Relaxed point defects in SePSClZn4 (I-4)

Each is one defect in a periodic cell, named by the atoms that it adds and removes. Nearby atoms may have rearranged, and its site needn't be the most stable one. Unless it was free, the lattice is the bulk crystal's, which may come from another functional.

One interstitial Zn atom (Cl6P6S6Se6Zn25, charge +1, atomic moments summing to 0.6 μB), relaxed in r2SCAN:
49
Lattice="2.8097 -8.4292 -5.4507 2.8097 8.4292 -5.4507 8.4292 -2.8097 5.4507" pbc="T T T"
S 5.674 -2.721 -8.181
Zn 6.865 -1.393 -6.712
Zn 4.429 1.467 -6.73
Zn 4.53 -4.021 -6.644
P 5.61 0.015 -5.453
P 11.222 -0.035 -5.469
Se 8.389 2.777 -5.5
P 5.641 -5.568 -5.388
Se 2.813 -2.769 -5.392
Se 8.39 -2.796 -5.417
Zn 4.103 -6.789 -4.262
Zn 12.689 -4.397 -4.188
Zn 4.172 -1.167 -4.165
Zn 9.768 -1.211 -4.186
Zn 7.064 1.202 -4.195
Zn 4.119 4.446 -4.22
Zn 7.085 -4.378 -4.113
S 2.797 -5.62 -2.752
Cl 11.185 2.809 -2.756
S 8.219 5.43 -2.762
Cl 5.643 -8.436 -2.736
Cl 5.637 -2.768 -2.678
Cl 11.192 -2.812 -2.691
S 2.809 0.005 -2.689
S 8.4 -0.003 -2.721
Cl 5.544 2.769 -2.722
S 8.426 -5.556 -2.626
Zn 9.459 -10.025 -1.278
Zn 7.205 -7.003 -1.254
Zn 3.987 -4.279 -1.277
Zn 7.177 -1.378 -1.331
Zn 1.526 -1.346 -1.271
Zn 9.593 1.341 -1.252
Zn 3.964 1.453 -1.294
Zn 9.711 -4.214 -1.223
Zn 7.038 4.15 -1.214
P 2.76 -2.817 -0.065
Se 11.254 0.019 -0.064
Se 11.181 -11.214 -0.035
P 8.42 2.829 -0.004
P 8.379 -2.776 0.09
Se 5.616 0.01 0.073
Zn 9.898 -7.262 1.2
Zn 10.02 -1.572 1.242
Zn 6.94 -4.189 1.284
Zn 4.114 -1.603 1.275
Zn 6.955 1.744 1.318
Zn 7.182 -1.347 1.66
Cl 8.827 0.344 2.641

Cl in place of one Zn atom (Cl7P6S6Se6Zn23, charge +1), relaxed in r2SCAN:
48
Lattice="2.8097 -8.4292 -5.4507 2.8097 8.4292 -5.4507 8.4292 -2.8097 5.4507" pbc="T T T"
S 5.624 -2.699 -8.215
Cl 8.59 -0.178 -8.028
S 5.505 2.934 -7.987
Zn 4.373 -4.014 -6.82
Zn 6.875 -1.386 -6.734
Zn 4.44 1.516 -6.595
P 5.775 -5.456 -5.708
Se 8.448 2.777 -5.451
Se 2.798 -2.856 -5.405
Se 8.382 -2.85 -5.44
P 5.617 -0.02 -5.421
P 11.253 -0.039 -5.407
Cl 4.351 -6.574 -4.73
Zn 4.133 -1.21 -4.204
Zn 9.761 -1.235 -4.181
Zn 7.118 1.164 -4.208
Zn 4.114 4.496 -4.236
Zn 7.093 -4.379 -4.074
Zn 12.562 -4.343 -4.087
Cl 11.222 2.774 -2.75
S 8.39 5.576 -2.754
S 8.418 -5.672 -2.706
Cl 5.662 -2.874 -2.717
Cl 11.208 -2.868 -2.699
S 2.815 0.024 -2.707
S 8.432 -0.023 -2.704
Cl 5.632 2.822 -2.748
Zn 4.191 1.332 -1.368
Zn 9.535 -9.935 -1.275
Zn 1.619 -1.409 -1.322
Zn 9.653 1.343 -1.275
Zn 7.172 4.253 -1.289
Zn 7.211 -7.061 -1.248
Zn 4.031 -4.269 -1.189
Zn 9.619 -4.316 -1.214
Zn 7.251 -1.376 -1.229
Se 11.08 5.405 -0.173
P 2.832 -2.763 0.023
P 8.436 -2.834 0.034
Se 5.644 0.001 0.013
P 8.43 2.818 -0.035
Se 11.205 0.024 0.059
Zn 9.871 -7.277 1.336
Zn 6.964 -4.05 1.264
Zn 9.871 -1.596 1.281
Zn 4.222 -1.544 1.339
Zn 7.015 1.581 1.303
Cl 8.447 0.048 2.757

Cl in place of one Zn atom (Cl7P6S6Se6Zn23, charge -1), relaxed in r2SCAN:
48
Lattice="2.8097 -8.4292 -5.4507 2.8097 8.4292 -5.4507 8.4292 -2.8097 5.4507" pbc="T T T"
S 5.531 -2.805 -8.171
S 5.554 2.819 -8.175
Cl 8.606 -0.394 -7.87
Zn 4.225 -4.163 -6.758
Zn 6.786 -1.488 -6.696
Zn 4.434 1.518 -6.715
P 5.906 -5.358 -5.738
P 5.565 -0.018 -5.461
Se 8.353 2.811 -5.509
Se 8.488 -2.768 -5.449
Se 13.937 -2.76 -5.388
Cl 5.304 -6.774 -4.382
Zn 12.659 -4.415 -4.291
Zn 4.004 4.531 -4.301
Zn 7.161 -4.246 -4.165
Zn 4.088 -1.195 -4.213
Zn 9.824 -1.174 -4.178
Zn 7.085 1.16 -4.245
Cl 5.648 -2.813 -2.767
Cl 5.739 2.804 -2.847
S 8.426 5.563 -2.766
S 8.359 -5.62 -2.728
Cl 11.141 -2.821 -2.715
S 2.787 0.041 -2.7
S 8.401 -0.026 -2.731
Cl 11.114 2.774 -2.739
Zn 4.211 1.448 -1.49
Zn 7.142 -6.996 -1.265
Zn 3.824 -4.306 -1.253
Zn 9.605 -4.259 -1.275
Zn 9.601 1.35 -1.282
Zn 7.228 4.253 -1.274
Zn 9.52 -9.989 -1.187
Zn 7.193 -1.366 -1.246
Zn 1.541 -1.173 -1.103
P 8.426 -8.384 -0.01
Se 11.154 -5.631 0.037
P 2.758 -2.751 -0.006
P 8.393 -2.829 0.016
Se 5.55 -0.021 -0.021
Se 11.181 -0.011 0.008
P 8.361 2.758 0.001
Zn 6.961 -4.104 1.246
Zn 6.869 1.593 1.236
Zn 4.197 -1.616 1.332
Zn 9.839 -1.6 1.276
Zn 9.83 -7.261 1.361
Cl 8.406 0.022 2.724

S in place of one Cl atom (Cl5P6S7Se6Zn24, charge -1), relaxed in r2SCAN:
48
Lattice="2.8097 -8.4292 -5.4507 2.8097 8.4292 -5.4507 8.4292 -2.8097 5.4507" pbc="T T T"
S 5.648 -2.826 -8.182
S 5.611 2.811 -8.172
Zn 4.46 -4.152 -6.685
Zn 6.828 -1.478 -6.689
Zn 4.396 1.445 -6.695
P 5.633 -5.656 -5.454
Se 2.813 -2.807 -5.456
Se 8.445 -2.827 -5.458
Se 14.042 -2.809 -5.452
P 5.652 0.014 -5.449
Se 8.42 2.799 -5.445
P 5.591 5.599 -5.444
Zn 4.156 -6.825 -4.192
Zn 12.725 -4.458 -4.211
Zn 7.079 -4.416 -4.218
Zn 4.155 -1.167 -4.215
Zn 9.75 -1.19 -4.211
Zn 6.918 1.35 -4.056
Zn 4.315 4.267 -4.064
Cl 5.637 -8.428 -2.732
S 8.423 -5.626 -2.728
Cl 5.619 -2.796 -2.726
Cl 11.236 -2.825 -2.726
S 2.826 0.03 -2.719
S 8.404 0.01 -2.744
S 5.624 2.816 -2.734
S 8.409 5.591 -2.715
Zn 4.165 1.519 -1.4
Zn 7.089 4.097 -1.391
Zn 9.607 -9.904 -1.26
Zn 7.205 -6.968 -1.254
Zn 9.628 -4.27 -1.264
Zn 7.214 -1.331 -1.255
Zn 9.607 1.332 -1.25
Zn 4.024 -4.263 -1.242
Zn 1.638 -1.326 -1.248
P 8.428 -8.424 0
P 8.425 -2.806 -0.01
Se 5.598 0.006 -0.001
Se 11.241 0.013 -0.006
P 8.418 2.819 -0.008
Zn 6.952 -4.004 1.24
Zn 4.28 -1.637 1.229
Zn 9.905 -1.607 1.235
Zn 6.972 1.59 1.243
Zn 9.882 -7.21 1.263
Cl 8.444 -5.612 2.712
Cl 8.433 -0.009 2.731

S in place of one Zn atom (Cl6P6S7Se6Zn23, charge +1, atomic moments summing to 0.7 μB), loosely relaxed in r2SCAN:
48
Lattice="2.8097 -8.4292 -5.4507 2.8097 8.4292 -5.4507 8.4292 -2.8097 5.4507" pbc="T T T"
S 5.643 -2.827 -8.179
Cl 8.672 -0.307 -7.969
Zn 4.266 -4.1 -6.825
Zn 4.492 1.48 -6.778
Zn 6.9 -1.492 -6.716
P 5.668 0.005 -5.519
Se 2.862 2.804 -5.518
P 5.435 -5.549 -5.433
Se 8.379 -2.912 -5.38
P 11.266 -0.062 -5.396
P 5.648 5.603 -5.427
Zn 4.159 -1.13 -4.263
S 4.106 -6.666 -4.239
Zn 12.716 -4.404 -4.161
Zn 9.753 -1.251 -4.178
Zn 7.09 1.197 -4.22
Zn 4.172 4.383 -4.196
Zn 6.99 -4.417 -4.067
S 8.376 -5.674 -2.714
S 2.861 -5.39 -2.734
Cl 5.62 -2.798 -2.738
Cl 11.314 -2.826 -2.742
S 2.809 0.032 -2.746
S 8.42 0.014 -2.729
S 8.438 5.548 -2.724
Cl 5.503 2.789 -2.65
Zn 9.6 -9.901 -1.297
Zn 9.566 -4.249 -1.297
Zn 1.689 -1.419 -1.324
Zn 9.649 1.342 -1.263
Zn 7.224 -7.087 -1.238
Zn 4.166 -4.2 -1.183
Zn 7.204 -1.283 -1.241
Zn 3.96 1.332 -1.211
Zn 7.205 4.247 -1.233
Se 5.671 -5.65 0.011
Se 11.201 -5.552 -0.031
P 8.404 -2.776 -0.021
Se 5.574 0.031 0.03
P 8.467 2.812 0
Zn 9.836 -7.135 1.216
Zn 9.917 -1.594 1.186
Zn 6.962 1.646 1.239
Zn 7.006 -4.027 1.264
Zn 4.276 -1.62 1.327
Cl 8.461 -5.619 2.707
Cl 8.436 0.018 2.72
Se 8.43 -2.875 5.306

Se in place of one Zn atom (Cl6P6S6Se7Zn23, charge +2), relaxed in r2SCAN:
48
Lattice="2.8097 -8.4292 -5.4507 2.8097 8.4292 -5.4507 8.4292 -2.8097 5.4507" pbc="T T T"
S 5.647 -2.847 -8.157
Cl 8.731 -0.401 -7.952
Zn 4.224 -4.1 -6.827
Zn 4.424 1.424 -6.753
Zn 6.893 -1.512 -6.684
P 5.476 -5.551 -5.472
P 5.67 0.003 -5.513
Se 2.855 2.811 -5.522
Se 8.378 -2.924 -5.37
P 11.243 -0.043 -5.373
P 5.635 5.587 -5.448
Zn 4.166 -1.131 -4.255
Zn 9.728 -1.248 -4.178
Zn 7.088 1.206 -4.221
Zn 4.169 4.373 -4.194
Se 4.216 -6.817 -4.118
Zn 12.685 -4.411 -4.078
Zn 6.991 -4.398 -4.034
S 2.801 -5.464 -2.79
S 2.8 0.04 -2.75
S 8.373 -5.69 -2.717
Cl 5.596 -2.814 -2.747
Cl 11.284 -2.84 -2.73
S 8.421 0.029 -2.732
Cl 5.522 2.803 -2.657
S 8.479 5.547 -2.721
Zn 9.566 -9.807 -1.348
Zn 9.551 -4.251 -1.308
Zn 1.701 -1.392 -1.319
Zn 4.01 1.331 -1.273
Zn 9.654 1.352 -1.275
Zn 7.219 -7.077 -1.23
Zn 4.136 -4.219 -1.244
Zn 7.215 -1.274 -1.249
Zn 7.214 4.266 -1.232
Se 11.235 -11.178 -0.025
Se 5.644 -5.641 -0.018
Se 11.2 -5.541 -0.03
P 8.402 -2.774 -0.036
Se 5.59 0.044 0.018
P 8.498 2.838 -0.008
Zn 9.795 -7.072 1.193
Zn 7.006 -4.033 1.229
Zn 9.917 -1.599 1.164
Zn 6.975 1.668 1.225
Zn 4.331 -1.661 1.274
Cl 8.479 -5.565 2.731
Cl 8.435 0.014 2.728

Se in place of one Zn atom (Cl6P6S6Se7Zn23, charge +1, atomic moments summing to 0.7 μB), loosely relaxed in r2SCAN:
48
Lattice="2.8097 -8.4292 -5.4507 2.8097 8.4292 -5.4507 8.4292 -2.8097 5.4507" pbc="T T T"
S 5.639 -2.776 -8.184
Cl 8.715 -0.299 -7.922
Zn 4.294 -4.096 -6.839
Zn 6.902 -1.463 -6.704
Zn 4.46 1.507 -6.706
P 5.516 -5.582 -5.549
P 5.663 0.013 -5.502
Se 2.817 2.819 -5.464
Se 8.37 -2.907 -5.384
P 11.278 -0.048 -5.37
P 5.648 5.629 -5.392
Se 4.087 -6.808 -4.287
Zn 4.165 -1.163 -4.285
Zn 12.689 -4.39 -4.167
Zn 9.756 -1.256 -4.183
Zn 7.09 1.2 -4.205
Zn 4.154 4.409 -4.19
Zn 6.98 -4.443 -4.091
S 2.824 0.001 -2.767
S 8.382 -5.665 -2.714
Cl 5.622 -2.829 -2.743
Cl 11.307 -2.822 -2.739
S 8.42 -0.003 -2.73
Cl 5.546 2.8 -2.684
S 8.434 5.563 -2.733
S 2.751 -5.35 -2.607
Zn 1.714 -1.448 -1.353
Zn 9.568 -9.845 -1.34
Zn 9.595 -4.261 -1.286
Zn 7.213 -1.323 -1.255
Zn 4.027 1.308 -1.285
Zn 9.621 1.334 -1.262
Zn 7.258 -7.064 -1.215
Zn 4.149 -4.192 -1.16
Zn 7.201 4.266 -1.241
Se 5.669 -5.65 0.014
Se 11.211 -5.595 -0.027
P 8.415 -2.796 -0.016
Se 5.603 0.022 0.015
P 8.456 2.823 -0.011
Zn 9.898 -1.602 1.212
Zn 6.961 1.653 1.235
Zn 9.835 -7.133 1.276
Zn 7.001 -4.028 1.262
Zn 4.277 -1.58 1.331
Cl 8.437 -5.596 2.727
Cl 8.427 0.023 2.712
Se 8.417 -2.865 5.236

P in place of one Cl atom (Cl5P7S6Se6Zn24, charge -2), relaxed in r2SCAN:
48
Lattice="2.8097 -8.4292 -5.4507 2.8097 8.4292 -5.4507 8.4292 -2.8097 5.4507" pbc="T T T"
S 5.655 -2.844 -8.179
S 5.597 2.822 -8.156
Zn 4.468 -4.154 -6.675
Zn 6.827 -1.53 -6.663
Zn 4.393 1.434 -6.682
P 5.665 -0.006 -5.468
Se 8.422 2.783 -5.471
P 5.616 -5.671 -5.433
Se 8.471 -2.824 -5.429
Se 14.042 -2.809 -5.443
P 5.574 5.622 -5.444
Zn 4.138 -6.817 -4.167
Zn 12.754 -4.474 -4.187
Zn 7.081 -4.416 -4.231
Zn 9.728 -1.161 -4.204
Zn 4.149 -1.14 -4.218
Zn 6.831 1.384 -4.025
Zn 4.386 4.217 -4.028
Cl 5.631 -8.422 -2.712
S 8.445 -5.633 -2.748
Cl 5.613 -2.803 -2.728
Cl 11.235 -2.821 -2.722
S 2.814 0.046 -2.727
S 8.388 0.019 -2.75
P 5.625 2.812 -2.722
S 8.434 5.589 -2.706
Zn 4.198 1.583 -1.43
Zn 7.06 4.039 -1.432
Zn 9.611 -9.903 -1.261
Zn 7.216 -6.962 -1.271
Zn 9.628 -4.259 -1.284
Zn 1.659 -1.298 -1.256
Zn 7.216 -1.321 -1.255
Zn 4.021 -4.247 -1.218
Zn 9.573 1.322 -1.237
P 8.427 -8.423 -0.003
Se 11.236 -5.61 -0.007
P 8.42 -2.809 -0.014
Se 5.589 -0.013 0.007
Se 11.235 0.028 -0.032
P 8.438 2.845 0.003
Zn 6.933 -4.014 1.222
Zn 4.299 -1.662 1.233
Zn 9.918 -1.599 1.207
Zn 6.986 1.577 1.203
Zn 9.874 -7.204 1.267
Cl 8.451 -5.611 2.692
Cl 8.432 -0.018 2.727

P in place of one Cl atom (Cl5P7S6Se6Zn24, charge -1, atomic moments summing to 0.6 μB), loosely relaxed in r2SCAN:
48
Lattice="2.8097 -8.4292 -5.4507 2.8097 8.4292 -5.4507 8.4292 -2.8097 5.4507" pbc="T T T"
S 5.624 -2.828 -8.173
S 5.604 2.812 -8.163
Zn 4.439 -4.154 -6.667
Zn 6.842 -1.484 -6.687
Zn 4.393 1.434 -6.688
P 5.659 0.003 -5.458
P 5.616 -5.659 -5.446
Se 8.457 -2.81 -5.432
Se 2.809 2.818 -5.422
P 5.618 5.576 -5.409
Se 2.808 8.415 -5.442
Zn 4.146 -6.826 -4.179
Zn 7.068 -4.406 -4.215
Zn 12.709 -4.44 -4.2
Zn 4.151 -1.153 -4.216
Zn 9.75 -1.162 -4.214
Zn 6.893 1.37 -4.059
Zn 4.306 4.271 -4.01
S 8.447 -5.624 -2.753
Cl 5.634 -8.429 -2.725
Cl 5.61 -2.816 -2.718
Cl 11.247 -2.811 -2.722
S 2.795 -0.01 -2.702
S 8.409 0.006 -2.745
P 5.688 2.796 -2.713
Zn 4.136 1.587 -1.473
Zn 7.061 4.134 -1.444
Zn 9.623 -9.897 -1.259
Zn 7.237 -6.967 -1.281
Zn 9.634 -4.248 -1.291
Zn 7.214 -1.328 -1.262
Zn 4.049 -4.278 -1.242
Zn 1.62 -1.363 -1.229
Zn 9.586 1.308 -1.235
P 8.441 -8.422 -0.004
Se 5.641 -5.65 -0.022
Se 11.229 -5.603 -0.003
P 8.418 -2.808 -0.017
Se 5.579 0.013 -0.041
P 8.41 2.828 -0.022
Zn 6.952 -4.017 1.232
Zn 4.307 -1.626 1.232
Zn 9.896 -1.63 1.243
Zn 6.975 1.56 1.225
Zn 9.884 -7.205 1.266
Cl 8.445 -5.626 2.73
S 5.638 -2.815 2.735
Cl 8.42 -0.004 2.713

P in place of one Zn atom (Cl6P7S6Se6Zn23, charge +3), loosely relaxed in r2SCAN:
48
Lattice="2.8097 -8.4292 -5.4507 2.8097 8.4292 -5.4507 8.4292 -2.8097 5.4507" pbc="T T T"
S 5.662 -2.923 -8.127
Cl 8.579 -0.187 -8.065
Zn 4.173 -4.116 -6.821
Zn 4.393 1.312 -6.757
Zn 6.895 -1.518 -6.704
Se 2.9 2.799 -5.556
P 5.692 -0.023 -5.491
Se 2.886 -8.267 -5.355
P 5.49 -5.618 -5.404
Se 8.383 -2.93 -5.394
P 11.207 -0.052 -5.365
Se 8.461 2.771 -5.433
P 5.649 5.59 -5.436
P 4.026 -6.677 -4.376
Zn 9.677 -1.255 -4.181
Zn 4.176 -1.15 -4.241
Zn 7.068 1.213 -4.179
Zn 4.217 4.326 -4.191
Zn 12.643 -4.46 -3.972
Zn 7.007 -4.373 -4.015
S 2.968 -5.705 -2.927
S 2.804 0.049 -2.776
S 8.383 -5.68 -2.715
Cl 5.596 -2.821 -2.739
Cl 11.275 -2.85 -2.718
S 8.417 0.032 -2.711
Cl 5.545 2.788 -2.64
Zn 9.534 -9.721 -1.417
Zn 7.194 -7.062 -1.26
Zn 9.541 -4.252 -1.299
Zn 1.755 -1.387 -1.336
Zn 4.018 1.313 -1.293
Zn 9.665 1.347 -1.251
Zn 4.211 -4.182 -1.212
Zn 7.201 -1.272 -1.24
Zn 7.262 4.264 -1.213
Se 11.2 -5.564 0.006
P 8.398 -2.772 -0.027
Se 5.586 0.044 0.033
P 8.525 2.839 0.02
Zn 9.944 -1.595 1.121
Zn 9.736 -7.045 1.186
Zn 7.008 -4.026 1.245
Zn 6.979 1.67 1.217
Zn 4.285 -1.599 1.313
Cl 8.519 -5.574 2.75
S 5.671 -2.847 2.739
Cl 8.434 0.017 2.73

P in place of one Zn atom (Cl6P7S6Se6Zn23, charge +1), loosely relaxed in r2SCAN:
48
Lattice="2.8097 -8.4292 -5.4507 2.8097 8.4292 -5.4507 8.4292 -2.8097 5.4507" pbc="T T T"
S 5.643 -2.841 -8.163
Cl 8.772 -0.47 -7.897
Zn 4.258 -4.114 -6.794
Zn 4.451 1.427 -6.797
Zn 6.909 -1.524 -6.686
P 5.672 0.001 -5.525
Se 2.87 2.806 -5.537
Se 2.872 -8.253 -5.394
P 5.385 -5.61 -5.427
P 11.233 -0.033 -5.387
Se 8.372 -2.945 -5.349
Zn 4.165 -1.128 -4.257
Zn 9.72 -1.245 -4.189
Zn 7.075 1.215 -4.218
Zn 4.177 4.387 -4.2
Zn 6.935 -4.458 -4.093
Zn 12.724 -4.372 -4.122
P 4.232 -6.838 -4.034
S 2.841 -5.556 -2.907
S 2.799 0.043 -2.754
S 8.361 -5.678 -2.729
Cl 5.579 -2.785 -2.747
Cl 11.268 -2.818 -2.741
S 8.419 0.041 -2.73
Cl 5.538 2.811 -2.658
S 8.509 5.543 -2.708
Zn 9.61 -9.815 -1.317
Zn 4.084 -4.244 -1.295
Zn 9.544 -4.243 -1.318
Zn 1.684 -1.322 -1.251
Zn 7.196 -1.265 -1.251
Zn 9.665 1.369 -1.27
Zn 7.21 -7.069 -1.246
Zn 3.948 1.341 -1.205
Zn 7.222 4.265 -1.226
Se 5.625 -5.635 -0.038
Se 11.192 -5.524 -0.049
P 2.833 -2.84 -0.017
P 8.394 -2.768 -0.044
Se 5.576 0.038 0.029
P 8.501 2.842 0.011
Zn 9.825 -7.092 1.17
Zn 7.013 -4.046 1.227
Zn 9.915 -1.596 1.161
Zn 6.978 1.659 1.226
Zn 4.321 -1.684 1.292
Cl 8.485 -5.556 2.731
Cl 8.429 0.023 2.7

P in place of one Zn atom (Cl6P7S6Se6Zn23, charge +2, atomic moments summing to 0.6 μB), loosely relaxed in r2SCAN:
48
Lattice="2.8097 -8.4292 -5.4507 2.8097 8.4292 -5.4507 8.4292 -2.8097 5.4507" pbc="T T T"
S 5.66 -2.869 -8.145
Cl 8.688 -0.346 -7.982
Zn 4.214 -4.093 -6.805
Zn 4.432 1.377 -6.781
Zn 6.912 -1.52 -6.681
P 5.687 -0.005 -5.507
Se 2.885 2.797 -5.542
P 5.642 5.574 -5.466
Se 2.87 -8.259 -5.376
P 5.42 -5.597 -5.423
Se 8.384 -2.947 -5.366
P 11.219 -0.048 -5.369
P 4.133 -6.773 -4.205
Zn 9.694 -1.253 -4.178
Zn 4.177 -1.128 -4.246
Zn 7.069 1.222 -4.19
Zn 4.198 4.352 -4.189
Zn 6.963 -4.429 -4.063
Zn 12.691 -4.406 -4.06
S 2.898 -5.618 -2.927
Cl 5.592 -2.814 -2.75
S 2.805 0.052 -2.753
S 8.368 -5.684 -2.718
Cl 11.282 -2.828 -2.728
S 8.421 0.046 -2.718
S 8.502 5.556 -2.712
Cl 5.54 2.798 -2.64
Zn 9.575 -9.768 -1.368
Zn 7.202 -7.076 -1.254
Zn 4.153 -4.217 -1.283
Zn 9.544 -4.249 -1.309
Zn 1.707 -1.362 -1.294
Zn 9.673 1.358 -1.253
Zn 7.2 -1.257 -1.244
Zn 3.988 1.358 -1.245
Zn 7.256 4.261 -1.214
Se 5.633 -5.651 -0.021
Se 11.189 -5.539 -0.008
P 8.393 -2.768 -0.043
Se 5.576 0.044 0.027
P 8.513 2.833 0.021
Zn 9.933 -1.609 1.139
Zn 9.764 -7.063 1.196
Zn 6.999 -4.041 1.214
Zn 6.978 1.658 1.229
Zn 4.306 -1.665 1.285
Cl 8.491 -5.56 2.744
Cl 8.421 0.027 2.728

Zn in place of one Cl atom (Cl5P6S6Se6Zn25, charge +3), relaxed in r2SCAN:
48
Lattice="2.8097 -8.4292 -5.4507 2.8097 8.4292 -5.4507 8.4292 -2.8097 5.4507" pbc="T T T"
S 5.57 -2.693 -8.132
Cl 8.411 0.01 -8.145
Zn 4.431 1.378 -6.905
Zn 6.996 -1.448 -6.824
Zn 4.419 -4.167 -6.725
Se 2.83 -8.363 -5.456
P 5.661 -5.564 -5.44
Se 2.829 -2.837 -5.443
Se 8.43 -2.756 -5.394
P 5.632 -0.036 -5.415
Se 2.818 2.843 -5.386
Zn 7.379 1.02 -4.369
Zn 3.965 4.734 -4.328
Zn 4.205 -6.788 -4.192
Zn 7.133 -4.419 -4.159
Zn 12.691 -4.294 -4.181
Zn 9.863 -1.195 -4.167
Zn 4.106 1.198 -4.248
Zn 4.319 -1.528 -4.12
S 2.838 -5.616 -2.719
S 8.47 -5.572 -2.688
Cl 5.661 -2.819 -2.662
Cl 11.282 -2.762 -2.699
S 2.86 -0.018 -2.729
S 8.486 -0.037 -2.686
Cl 11.238 2.821 -2.699
Zn 9.532 1.582 -1.464
Zn 9.687 -9.801 -1.283
Zn 7.282 -6.912 -1.23
Zn 3.98 -4.31 -1.206
Zn 9.664 -4.263 -1.191
Zn 1.482 -1.431 -1.18
Zn 7.233 -1.368 -1.219
Zn 3.856 1.133 -0.961
Zn 7.428 4.523 -1.038
P 8.449 -8.406 -0.001
Se 5.639 -5.586 0.017
P 2.866 -2.768 0.02
P 8.442 -2.815 0.03
P 8.455 2.844 0.049
Se 5.674 0.003 0.055
Zn 9.926 -7.251 1.245
Zn 6.97 -3.976 1.297
Zn 4.284 -1.555 1.329
Zn 6.946 1.677 1.266
Zn 9.668 -1.499 1.375
S 5.655 -2.748 2.751
Cl 8.473 0.054 2.761

Zn in place of one Cl atom (Cl5P6S6Se6Zn25, charge -1), relaxed in r2SCAN:
48
Lattice="2.8097 -8.4292 -5.4507 2.8097 8.4292 -5.4507 8.4292 -2.8097 5.4507" pbc="T T T"
Se 5.607 -0.035 -10.851
S 5.551 2.813 -8.125
S 5.528 -2.693 -8.017
Zn 4.484 1.474 -6.562
Zn 4.37 -4.039 -6.529
Zn 6.813 -1.443 -6.465
Se 8.522 -2.939 -5.648
P 5.498 -5.61 -5.365
P 5.725 0.143 -5.192
P 5.516 5.449 -5.225
Zn 7.177 -4.467 -4.357
Zn 9.778 -1.312 -4.349
Zn 4.111 -6.867 -4.095
Zn 12.641 -4.395 -4.139
Zn 4.161 -1.116 -4.081
Zn 7.323 1.46 -3.978
Zn 3.943 4.267 -3.897
S 8.488 -5.637 -2.817
S 8.524 -0.119 -2.776
Zn 5.557 2.712 -2.835
Cl 5.614 -8.391 -2.722
Cl 5.49 -2.785 -2.688
Cl 11.281 -2.833 -2.709
S 2.623 -0.084 -2.658
Cl 11.232 2.768 -2.725
Zn 7.557 3.715 -1.908
Zn 3.682 1.743 -1.662
Zn 7.285 -7.039 -1.394
Zn 9.65 -4.241 -1.352
Zn 9.712 -9.895 -1.304
Zn 7.118 -1.299 -1.294
Zn 3.955 -4.285 -1.182
Zn 9.631 1.225 -1.248
Zn 1.566 -1.5 -1.119
Se 5.732 -5.628 -0.158
Se 5.461 0.086 -0.182
P 8.462 -8.46 -0.053
P 8.42 -2.77 -0.14
Se 11.187 -0.065 0.04
P 8.5 2.779 -0.038
Se 11.162 -5.524 0.092
Zn 6.99 -3.977 1.097
Zn 6.912 1.587 1.059
Zn 4.306 -1.631 1.156
Zn 9.814 -7.205 1.291
Zn 9.781 -1.647 1.28
S 5.73 -2.793 2.632
Cl 8.424 -0.036 2.703

Zn in place of one Cl atom (Cl5P6S6Se6Zn25, charge -3), relaxed in r2SCAN:
48
Lattice="2.8097 -8.4292 -5.4507 2.8097 8.4292 -5.4507 8.4292 -2.8097 5.4507" pbc="T T T"
Se 5.614 -0.005 -10.835
S 5.487 -2.767 -8.129
S 5.573 2.825 -8.1
Zn 4.36 -4.14 -6.636
Zn 6.733 -1.526 -6.637
Zn 4.488 1.567 -6.449
P 5.533 -5.678 -5.454
Se 8.457 -2.819 -5.498
Se 8.466 2.714 -5.466
P 5.713 0.001 -5.351
Se 2.84 2.895 -5.301
P 5.558 5.562 -5.266
Zn 7.083 -4.444 -4.334
Zn 9.826 -1.27 -4.279
Zn 12.594 -4.431 -4.21
Zn 4.133 -1.137 -4.175
Zn 4.158 -6.843 -4.081
Zn 7.095 1.132 -3.826
Zn 4.515 4.407 -3.432
S 8.447 -5.634 -2.821
Cl 5.613 -8.362 -2.705
Cl 11.258 -2.888 -2.706
Cl 5.531 -2.845 -2.71
S 8.63 -0.177 -2.677
S 2.618 -0.099 -2.746
Zn 5.776 2.596 -2.692
Cl 11.237 2.756 -2.724
Zn 3.777 1.767 -1.849
Zn 7.143 4.247 -1.789
Zn 9.644 -4.254 -1.363
Zn 9.801 -9.795 -1.308
Zn 7.246 -6.983 -1.321
Zn 7.168 -1.324 -1.262
Zn 9.616 1.291 -1.162
Zn 3.976 -4.301 -1.097
Zn 1.616 -1.413 -1.144
Se 5.52 0.077 -0.185
P 8.381 2.938 -0.187
P 8.397 -2.843 -0.091
P 8.478 -8.436 -0.041
Se 11.17 -5.596 0.036
Zn 6.885 1.694 0.978
Zn 4.426 -1.629 1.104
Zn 9.885 -1.635 1.129
Zn 6.973 -4.071 1.177
Zn 9.825 -7.201 1.324
S 5.817 -2.682 2.65
Cl 8.464 0.022 2.682
